Relaxed surfaces of Lu2V2O7 (Fd-3m)

Miller indices refer to the conventional cell with roughly a = 9.9 Å. A slab's termination, or an adsorbate's site, needn't be the most stable one. Unless it was free, the lattice is the bulk crystal's, which may come from another functional.

A (211) slab with H added as an adsorbate (1 H, 16 Lu, 56 O and 16 V atoms, net moment 17 μB), relaxed in r2SCAN+U with the first 28 atoms held:
89
Lattice="7.0034 0 0 0 17.1548 0 0 0 23.3269" pbc="T T F"
O 0.315 14.481 6.3
O 2.719 15.569 6.28
O 5.714 6.925 6.569
Lu 6.942 8.731 6.57
O 0.268 10.892 6.592
V 3.728 16.851 6.604
O 3.027 10.952 6.661
O 5.249 3.616 6.998
O 5.234 16.235 7.007
V 5.333 5.344 7.345
O 1.581 7.784 7.26
O 1.77 3.606 7.366
Lu 5.461 14.009 7.447
V 1.592 14.348 7.41
Lu 1.725 5.711 7.689
O 5.204 11.875 7.891
O 3.15 13.329 7.865
O 3.331 0.699 7.997
V 3.448 11.406 8.125
O 0.399 0.542 8.244
V 0.043 11.372 8.214
O 3.795 5.353 8.35
O 0.304 13.3 8.406
Lu 0.136 2.741 8.458
Lu 3.48 2.982 8.455
O 6.745 5.219 8.459
O 6.727 9.408 8.524
O 4.004 9.525 8.586
O 1.789 10.973 9.019
O 1.722 15.23 9.065
Lu 2.096 8.625 9.229
O 5.244 14.941 9.371
V 1.553 17.092 9.405
O 5.303 2.17 9.507
Lu 5.314 0.015 9.564
O 1.832 1.89 9.69
O 1.808 6.314 9.72
V 5.341 8.811 9.744
O 3.706 12.122 10.202
O 3.923 7.719 10.338
O 3.129 3.899 10.434
V 0.055 5.778 10.433
V 3.564 5.767 10.406
O 6.617 7.608 10.399
Lu 3.419 14.422 10.397
O 3.194 16.876 10.434
O 0.356 3.826 10.524
O 6.676 11.896 10.607
Lu 6.921 14.241 10.619
O 0.212 16.581 10.629
O 5.312 5.199 11.128
V 1.737 2.81 11.201
O 5.455 9.704 11.243
O 1.826 9.255 11.25
Lu 1.792 11.421 11.277
V 4.971 11.652 11.419
Lu 5.484 2.899 11.57
O 1.772 13.664 11.647
O 5.21 0.632 11.849
O 5.078 13.49 11.794
O 0.395 1.976 12.213
O 3.107 2.218 12.331
V 3.466 0.167 12.372
O 3.303 6.232 12.391
Lu 3.605 8.677 12.448
O 3.846 15.473 12.372
O 0.39 6.104 12.524
Lu 0.133 8.566 12.458
O 3.725 10.947 12.512
V 6.945 0.175 12.801
O 6.749 15.225 13.008
O 1.82 16.931 12.96
O 0.533 10.686 13.143
Lu 5.308 5.802 13.152
V 1.909 6.154 13.538
O 5.342 7.909 13.451
V 5.126 14.378 13.46
Lu 1.993 14.767 13.498
O 5.1 3.742 13.645
O 1.895 7.928 13.797
O 6.509 0.421 14.334
O 3.872 0.743 14.333
Lu 3.393 2.868 14.27
O 5.899 12.754 14.273
V 0.318 11.884 14.406
O 2.258 4.719 14.489
H 4.788 0.489 14.566
O 1.587 12.952 14.623
O 3.928 14.5 14.625

A (211) slab (16 Lu, 56 O and 16 V atoms, net moment 14 μB), relaxed in r2SCAN+U with the first 28 atoms held:
88
Lattice="7.0034 0 0 0 17.1548 0 0 0 23.3269" pbc="T T F"
O 0.315 14.481 6.3
O 2.719 15.569 6.28
O 5.714 6.925 6.569
Lu 6.942 8.731 6.57
O 0.268 10.892 6.592
V 3.728 16.851 6.604
O 3.027 10.952 6.661
O 5.249 3.616 6.998
O 5.234 16.235 7.007
V 5.333 5.344 7.345
O 1.581 7.784 7.26
O 1.77 3.606 7.366
Lu 5.461 14.009 7.447
V 1.592 14.348 7.41
Lu 1.725 5.711 7.689
O 5.204 11.875 7.891
O 3.15 13.329 7.865
O 3.331 0.699 7.997
V 3.448 11.406 8.125
O 0.399 0.542 8.244
V 0.043 11.372 8.214
O 3.795 5.353 8.35
O 0.304 13.3 8.406
Lu 0.136 2.741 8.458
Lu 3.48 2.982 8.455
O 6.745 5.219 8.459
O 6.727 9.408 8.524
O 4.004 9.525 8.586
O 1.797 10.996 9.03
O 1.698 15.197 9.081
Lu 2.085 8.631 9.239
O 5.225 14.942 9.357
V 1.559 17.077 9.437
O 5.285 2.189 9.529
Lu 5.302 0.039 9.68
O 1.839 1.89 9.712
O 1.81 6.34 9.718
V 5.341 8.831 9.756
O 3.715 12.204 10.238
V 0.06 5.771 10.43
V 3.568 5.793 10.409
O 6.625 7.635 10.414
O 3.92 7.749 10.352
Lu 6.992 14.25 10.427
O 3.191 16.821 10.41
O 0.34 3.822 10.478
O 3.108 3.938 10.49
Lu 3.427 14.544 10.473
O 6.683 11.913 10.603
O 0.202 16.523 10.631
O 5.314 5.234 11.129
V 1.754 2.822 11.202
O 5.444 9.754 11.242
O 1.832 9.311 11.259
Lu 1.821 11.472 11.278
V 4.992 11.733 11.43
Lu 5.497 2.908 11.59
O 1.724 13.732 11.721
O 5.184 13.609 11.809
O 5.271 0.665 11.933
O 0.457 2.105 12.282
O 3.16 2.191 12.352
O 3.308 6.278 12.393
Lu 0.136 8.58 12.441
O 0.397 6.132 12.526
Lu 3.611 8.723 12.453
O 3.735 11.014 12.519
O 3.869 15.477 12.493
V 3.535 0.284 12.753
V 6.961 0.347 13.02
O 1.736 16.816 12.992
Lu 5.311 5.835 13.15
O 0.532 10.737 13.167
V 1.915 6.192 13.538
O 5.349 7.953 13.453
V 5.114 14.441 13.51
O 6.541 15.385 13.54
Lu 1.985 14.803 13.58
O 5.091 3.791 13.651
O 1.892 7.97 13.791
O 5.705 12.738 14.119
O 3.755 0.755 14.349
Lu 3.393 2.915 14.29
V 0.178 11.922 14.377
O 6.686 0.835 14.508
O 2.277 4.76 14.489
O 1.383 13.016 14.731
O 3.961 14.55 14.716
